Relaxed structures: P-3m1 SrMg2Sb2(10-11) on F-43m CdTe(100)

3 cells of SrMg2Sb2(10-11) on 6 of CdTe(100), with [2-1-1-3] along [01-1]; the film is strained by +4.7% and −2.1% in the plane and −0.3% along its normal. The learned potential PET-MAD placed the film on the substrate, for up to three pairs of terminations. DFT then relaxed up to 6 Å on each side of the interface, with the rest of the substrate held and the rest of the film rigid, and the same atoms of each slab alone.

The interface (42 Cd, 42 Mg, 42 Sb, 21 Sr and 42 Te atoms), relaxed in r2SCAN+rVV10:
189
Lattice="0 9.2304 0 -13.8457 -4.6152 0 0 0 60.48" pbc="T T F"
Cd -11.541 -2.312 7.529
Cd -6.926 2.304 7.529
Cd -2.311 6.919 7.529
Te -8.912 -2.307 7.56
Te -13.527 2.308 7.56
Te -9.553 2.311 7.564
Te -4.296 2.308 7.56
Te -0.323 2.311 7.564
Te -4.938 6.926 7.564
Cd -9.23 0.001 9.241
Cd -4.615 0.003 9.244
Cd 0 0.001 9.241
Cd -9.23 4.618 9.244
Cd -4.615 4.616 9.241
Cd 0 4.618 9.244
Te -11.538 -0.013 10.891
Te -6.925 0.015 10.891
Te -2.307 -0.013 10.891
Te -11.54 4.63 10.891
Te -6.922 4.602 10.891
Te -2.309 4.63 10.891
Cd -11.538 -2.308 12.516
Cd -6.923 -2.308 12.516
Cd -11.538 2.308 12.516
Cd -6.923 2.308 12.516
Cd -2.308 2.308 12.516
Cd -2.308 6.923 12.516
Te -9.23 -2.308 14.148
Te -9.23 2.308 14.148
Te -4.615 2.308 14.148
Te 0 2.308 14.148
Te -4.615 6.923 14.148
Te 0 6.923 14.148
Cd -9.23 0 15.779
Cd -4.615 0 15.779
Cd 0 0 15.779
Cd -9.23 4.615 15.779
Cd -4.615 4.615 15.779
Cd 0 4.615 15.779
Te -11.538 0 17.411
Te -6.923 0 17.411
Te -2.308 0 17.411
Te -11.538 4.615 17.411
Te -6.923 4.615 17.411
Te -2.308 4.615 17.411
Cd -11.538 -2.308 19.043
Cd -6.923 -2.308 19.043
Cd -11.538 2.308 19.043
Cd -6.923 2.308 19.043
Cd -2.308 2.308 19.043
Cd -2.308 6.923 19.043
Te -9.23 -2.308 20.675
Te -9.23 2.308 20.675
Te -4.615 2.308 20.675
Te 0 2.308 20.675
Te -4.615 6.923 20.675
Te 0 6.923 20.675
Cd -9.23 0 22.306
Cd -4.615 0 22.306
Cd 0 0 22.306
Cd -9.23 4.615 22.306
Cd -4.615 4.615 22.306
Cd 0 4.615 22.306
Te -11.553 -0.366 23.933
Te -6.909 -0.049 23.919
Te -2.313 0.237 23.938
Te -11.526 4.406 23.89
Te -6.945 4.731 23.934
Te -2.301 4.823 23.912
Cd -11.433 2.029 25.384
Cd -6.822 2.33 25.426
Cd -2.302 7.137 25.548
Cd -2.338 2.595 25.61
Cd -11.605 -2.687 25.706
Cd -7.013 -2.256 25.746
Te -9.115 1.491 26.945
Te -13.696 2.466 27.021
Te -4.754 3.296 27.111
Te -4.57 7.45 27.2
Te -0.165 1.973 27.31
Te -9.32 -2.772 27.389
Cd -13.094 -0.119 27.878
Cd -4.278 0.855 28.209
Cd -8.781 3.857 28.329
Mg -8.863 0.411 29.606
Mg -13.543 2.202 29.826
Mg -4.274 7.731 30.053
Sb -11.604 -0.024 30.383
Sb -7.026 -1.706 30.482
Sr -5.21 4.322 30.528
Sb -2.256 5.841 30.516
Sr -0.657 2.81 30.715
Sr -9.979 -3.066 30.751
Sb -3.581 1.185 30.946
Sb -8.222 2.961 30.964
Sb -12.798 4.552 31.049
Mg -6.318 0.72 31.769
Mg -10.97 2.481 31.788
Mg -1.604 8.396 31.815
Mg -7.108 -2.143 33.274
Mg -11.753 -0.574 33.282
Mg -2.476 5.53 33.311
Sb -9.826 -2.675 34.05
Sb -5.193 4.972 34.008
Sb -0.58 3.428 34.051
Sr -12.745 -4.247 34.349
Sr -3.519 1.891 34.329
Sr -8.116 3.461 34.331
Sb -6.448 0.358 34.602
Sb -11.063 1.896 34.602
Sb -1.832 8.05 34.602
Mg -9.153 -0.211 35.379
Mg -13.768 1.327 35.379
Mg -4.538 7.481 35.379
Mg -9.911 -3.16 36.871
Mg -0.68 2.994 36.871
Mg -5.296 4.532 36.871
Sb -12.614 -3.729 37.649
Sb -3.383 2.425 37.649
Sb -7.999 3.963 37.649
Sr -6.316 0.872 37.93
Sr -10.931 2.41 37.93
Sr -1.7 8.563 37.93
Sb -9.249 -0.683 38.211
Sb -0.018 5.47 38.211
Sb -4.634 7.009 38.211
Mg -11.954 -1.252 38.989
Mg -2.724 4.902 38.989
Mg -7.339 6.44 38.989
Mg -12.712 -4.201 40.481
Mg -3.482 1.952 40.481
Mg -8.097 3.491 40.481
Sb -1.569 -0.155 41.258
Sb -6.185 1.383 41.258
Sb -10.8 2.922 41.258
Sr -9.117 -0.17 41.539
Sr -13.732 1.369 41.539
Sr -4.502 7.522 41.539
Sb -12.05 -1.724 41.821
Sb -2.82 4.429 41.821
Sb -7.435 5.968 41.821
Mg -0.91 2.322 42.598
Mg -5.525 3.86 42.598
Mg -10.14 5.399 42.598
Mg -6.283 0.911 44.09
Mg -10.898 2.45 44.09
Mg -1.668 8.603 44.09
Sb -4.371 -1.196 44.868
Sb -8.986 0.342 44.868
Sb -13.601 1.881 44.868
Sr -11.918 -1.211 45.149
Sr -2.688 4.943 45.149
Sr -7.303 6.481 45.149
Sb -1.006 1.85 45.43
Sb -5.621 3.388 45.43
Sb -10.236 4.927 45.43
Mg -3.711 1.281 46.208
Mg -8.327 2.819 46.208
Mg -12.942 4.358 46.208
Mg -9.084 -0.13 47.7
Mg -13.7 1.409 47.7
Mg -4.469 7.562 47.7
Sb -7.172 -2.237 48.477
Sb -11.787 -0.699 48.477
Sb -2.557 5.455 48.477
Sr -0.882 2.394 48.768
Sr -5.497 3.933 48.768
Sr -10.112 5.471 48.768
Sb -3.813 0.821 49.041
Sb -8.429 2.36 49.041
Sb -13.044 3.898 49.041
Mg -6.519 0.227 49.819
Mg -11.134 1.765 49.819
Mg -1.904 7.919 49.819
Mg -11.928 -1.211 51.28
Mg -2.698 4.942 51.28
Mg -7.313 6.481 51.28
Sb -9.999 -3.273 52.133
Sb -0.769 2.881 52.133
Sb -5.384 4.419 52.133
Sr -3.681 1.391 52.304
Sr -8.297 2.93 52.304
Sr -12.912 4.468 52.304
Sb -6.581 -0.184 52.674
Sb -11.196 1.355 52.674
Sb -1.966 7.508 52.674
Mg -9.293 -0.74 52.974
Mg -0.063 5.413 52.974
Mg -4.678 6.952 52.974

The strained slab of P-3m1 SrMg2Sb2(10-11) alone (42 Mg, 42 Sb and 21 Sr atoms), relaxed in r2SCAN+rVV10:
105
Lattice="0 9.2304 0 -13.8457 -4.6152 0 0 0 36" pbc="T T F"
Mg -4.333 -1.123 6.565
Mg -8.946 0.416 6.564
Mg -13.564 1.952 6.566
Sb -7.043 -1.68 6.869
Sb -11.657 -0.142 6.868
Sb -2.428 6.012 6.869
Sr -9.945 -3.25 7.236
Sr -0.713 2.902 7.236
Sr -5.328 4.438 7.236
Sb -3.626 1.413 7.404
Sb -8.241 2.951 7.403
Sb -12.857 4.488 7.403
Mg -6.314 0.883 8.261
Mg -10.927 2.423 8.262
Mg -1.698 8.577 8.262
Mg -7.107 -2.096 9.723
Mg -11.722 -0.557 9.724
Mg -2.492 5.597 9.723
Sb -9.815 -2.688 10.499
Sb -0.585 3.466 10.499
Sb -5.2 5.004 10.499
Sr -3.515 1.891 10.774
Sr -8.129 3.427 10.773
Sr -12.744 4.966 10.773
Sb -6.455 0.37 11.063
Sb -11.071 1.908 11.063
Sb -1.84 8.062 11.063
Mg -9.161 -0.199 11.841
Mg -13.776 1.339 11.841
Mg -4.546 7.493 11.841
Mg -9.919 -3.148 13.333
Mg -0.688 3.005 13.333
Mg -5.303 4.544 13.333
Sb -12.622 -3.717 14.11
Sb -3.391 2.436 14.11
Sb -8.006 3.975 14.11
Sr -6.323 0.883 14.392
Sr -10.939 2.422 14.392
Sr -1.708 8.575 14.392
Sb -9.257 -0.672 14.673
Sb -0.026 5.482 14.673
Sb -4.641 7.021 14.673
Mg -11.962 -1.24 15.45
Mg -2.732 4.913 15.45
Mg -7.347 6.452 15.45
Mg -12.72 -4.189 16.943
Mg -3.49 1.964 16.943
Mg -8.105 3.502 16.943
Sb -1.577 -0.143 17.72
Sb -6.193 1.395 17.72
Sb -10.808 2.934 17.72
Sr -9.125 -0.158 18.001
Sr -13.74 1.381 18.001
Sr -4.51 7.534 18.001
Sb -12.058 -1.713 18.282
Sb -2.828 4.441 18.282
Sb -7.443 5.979 18.282
Mg -0.918 2.334 19.06
Mg -5.533 3.872 19.06
Mg -10.148 5.411 19.06
Mg -6.291 0.923 20.552
Mg -10.906 2.461 20.552
Mg -1.676 8.615 20.552
Sb -4.379 -1.184 21.329
Sb -8.994 0.354 21.329
Sb -13.609 1.892 21.329
Sr -11.926 -1.199 21.611
Sr -2.696 4.955 21.611
Sr -7.311 6.493 21.611
Sb -1.014 1.861 21.892
Sb -5.629 3.4 21.892
Sb -10.244 4.938 21.892
Mg -3.719 1.293 22.669
Mg -8.334 2.831 22.669
Mg -12.95 4.369 22.669
Mg -9.092 -0.118 24.162
Mg -13.707 1.42 24.162
Mg -4.477 7.574 24.162
Sb -7.18 -2.225 24.939
Sb -11.795 -0.687 24.939
Sb -2.565 5.466 24.939
Sr -0.889 2.406 25.23
Sr -5.505 3.944 25.23
Sr -10.12 5.483 25.23
Sb -3.821 0.833 25.502
Sb -8.436 2.372 25.502
Sb -13.052 3.91 25.502
Mg -6.527 0.239 26.28
Mg -11.142 1.777 26.28
Mg -1.911 7.931 26.28
Mg -11.936 -1.2 27.741
Mg -2.705 4.954 27.741
Mg -7.321 6.493 27.741
Sb -10.007 -3.261 28.595
Sb -0.777 2.892 28.595
Sb -5.392 4.431 28.595
Sr -3.689 1.403 28.765
Sr -8.304 2.942 28.765
Sr -12.92 4.48 28.765
Sb -6.589 -0.172 29.136
Sb -11.204 1.366 29.136
Sb -1.973 7.52 29.136
Mg -9.301 -0.729 29.436
Mg -0.071 5.425 29.436
Mg -4.686 6.964 29.436

The interface (42 Cd, 42 Mg, 42 Sb, 21 Sr and 42 Te atoms), relaxed in r2SCAN+rVV10:
189
Lattice="0 9.2304 0 -13.8457 -4.6152 0 0 0 64" pbc="T T F"
Te -9.255 2.299 7.565
Te -0.024 2.299 7.565
Te -4.64 6.915 7.565
Cd -13.844 -4.02 9.635
Cd -13.833 -0.595 9.626
Cd -4.602 -0.595 9.626
Cd -9.229 0.595 9.635
Cd -9.217 4.02 9.626
Cd -4.614 5.21 9.635
Te -6.919 0.006 11.149
Te -11.534 4.622 11.149
Te -2.304 4.622 11.149
Te -11.536 0.007 11.161
Te -2.306 0.007 11.161
Te -6.921 4.622 11.161
Cd -11.514 -2.304 12.805
Cd -6.944 -2.295 12.806
Cd -11.56 2.32 12.806
Cd -6.899 2.311 12.805
Cd -2.329 2.32 12.806
Cd -2.283 6.926 12.805
Te -9.23 -2.308 14.427
Te -9.23 2.308 14.427
Te -4.615 2.308 14.427
Te 0 2.308 14.427
Te -4.615 6.923 14.427
Te 0 6.923 14.427
Cd -9.23 0 16.058
Cd -4.615 0 16.058
Cd 0 0 16.058
Cd -9.23 4.615 16.058
Cd -4.615 4.615 16.058
Cd 0 4.615 16.058
Te -11.538 0 17.69
Te -6.923 0 17.69
Te -2.308 0 17.69
Te -11.538 4.615 17.69
Te -6.923 4.615 17.69
Te -2.308 4.615 17.69
Cd -11.538 -2.308 19.322
Cd -6.923 -2.308 19.322
Cd -11.538 2.308 19.322
Cd -6.923 2.308 19.322
Cd -2.308 2.308 19.322
Cd -2.308 6.923 19.322
Te -9.23 -2.308 20.954
Te -9.23 2.308 20.954
Te -4.615 2.308 20.954
Te 0 2.308 20.954
Te -4.615 6.923 20.954
Te 0 6.923 20.954
Cd -9.23 0 22.585
Cd -4.615 0 22.585
Cd 0 0 22.585
Cd -9.23 4.615 22.585
Cd -4.615 4.615 22.585
Cd 0 4.615 22.585
Te -11.538 0 24.217
Te -6.923 0 24.217
Te -2.308 0 24.217
Te -11.538 4.615 24.217
Te -6.923 4.615 24.217
Te -2.308 4.615 24.217
Cd -6.971 2.331 25.849
Cd -2.274 2.292 25.831
Cd -2.304 6.937 25.841
Cd -11.479 -2.293 25.852
Cd -11.531 2.292 25.854
Cd -6.994 6.898 25.86
Te -4.597 2.452 27.418
Te -13.801 -2.404 27.479
Te -9.241 2.237 27.513
Te -4.642 7 27.479
Te -0.006 6.952 27.483
Te -9.236 -2.362 27.624
Cd -5.179 0.127 28.893
Cd -0.401 4.575 28.909
Cd -4.034 4.727 29.03
Cd -8.362 -0.054 29.07
Cd -9.877 4.52 29.082
Cd -13.18 4.612 29.153
Te -2.154 4.581 30.982
Te -6.638 0.715 31.111
Te -11.496 3.946 31.195
Mg -1.685 6.49 33.227
Mg -6.273 -1.171 33.279
Mg -10.857 0.322 33.498
Sb -8.971 -1.772 33.788
Sb -13.554 -0.21 33.814
Sb -4.415 5.964 33.811
Sr -11.893 -3.319 34.061
Sr -2.626 2.834 34.08
Sb -0.978 -0.23 34.233
Sr -7.273 4.384 34.189
Sb -5.55 1.363 34.398
Sb -10.163 2.848 34.385
Mg -3.649 -0.773 35.162
Mg -8.232 0.754 35.194
Mg -12.922 2.339 35.162
Mg -9.072 -2.189 36.64
Mg -4.455 5.513 36.646
Mg -13.657 -0.651 36.656
Sb -11.769 -2.769 37.417
Sb -2.531 3.398 37.404
Sb -7.156 4.933 37.44
Sr -0.852 0.284 37.661
Sr -5.456 1.834 37.733
Sr -10.087 3.372 37.718
Sb -3.79 -1.244 37.985
Sb -8.405 0.294 37.985
Sb -13.02 1.833 37.985
Mg -6.495 -1.813 38.762
Mg -11.11 -0.274 38.762
Mg -1.88 5.879 38.762
Mg -11.868 -3.224 40.255
Mg -2.638 2.93 40.255
Mg -7.253 4.469 40.255
Sb -0.726 0.823 41.032
Sb -5.341 2.361 41.032
Sb -9.956 3.9 41.032
Sr -3.658 -0.73 41.313
Sr -8.273 0.808 41.313
Sr -12.888 2.346 41.313
Sb -11.206 -0.747 41.594
Sb -1.976 5.407 41.594
Sb -6.591 6.945 41.594
Mg -9.297 -2.854 42.372
Mg -0.066 3.3 42.372
Mg -4.681 4.838 42.372
Mg -0.824 0.351 43.864
Mg -5.439 1.889 43.864
Mg -10.054 3.427 43.864
Sb -3.527 -0.218 44.641
Sb -8.142 1.32 44.641
Sb -12.757 2.858 44.641
Sr -6.459 -1.771 44.923
Sr -11.074 -0.233 44.923
Sr -1.844 5.92 44.923
Sb -0.162 2.827 45.204
Sb -4.777 4.366 45.204
Sb -9.393 5.904 45.204
Mg -12.098 -3.895 45.981
Mg -2.868 2.259 45.981
Mg -7.483 3.797 45.981
Mg -3.625 -0.691 47.474
Mg -8.241 0.848 47.474
Mg -12.856 2.386 47.474
Sb -6.328 -1.26 48.251
Sb -10.943 0.279 48.251
Sb -1.713 6.433 48.251
Sr -9.261 -2.813 48.532
Sr -0.03 3.341 48.532
Sr -4.645 4.879 48.532
Sb -2.963 1.786 48.813
Sb -7.579 3.325 48.813
Sb -12.194 4.863 48.813
Mg -1.054 -0.321 49.591
Mg -5.669 1.217 49.591
Mg -10.284 2.756 49.591
Mg -6.427 -1.732 51.083
Mg -11.042 -0.193 51.083
Mg -1.811 5.96 51.083
Sb -9.13 -2.301 51.86
Sb -13.745 -0.762 51.86
Sb -4.514 5.391 51.86
Sr -12.069 -3.823 52.151
Sr -2.839 2.331 52.151
Sr -7.454 3.869 52.151
Sb -5.771 0.758 52.424
Sb -10.386 2.296 52.424
Sb -1.156 8.45 52.424
Mg -8.476 0.163 53.202
Mg -13.091 1.702 53.202
Mg -3.861 7.855 53.202
Mg -9.27 -2.813 54.663
Mg -0.04 3.341 54.663
Mg -4.655 4.879 54.663
Sb -11.957 -3.336 55.516
Sb -2.726 2.817 55.516
Sb -7.341 4.356 55.516
Sr -1.024 -0.21 55.687
Sr -5.639 1.328 55.687
Sr -10.254 2.866 55.687
Sb -8.538 -0.247 56.057
Sb -13.153 1.291 56.057
Sb -3.923 7.445 56.057
Mg -11.251 -0.804 56.357
Mg -2.02 5.35 56.357
Mg -6.636 6.888 56.357
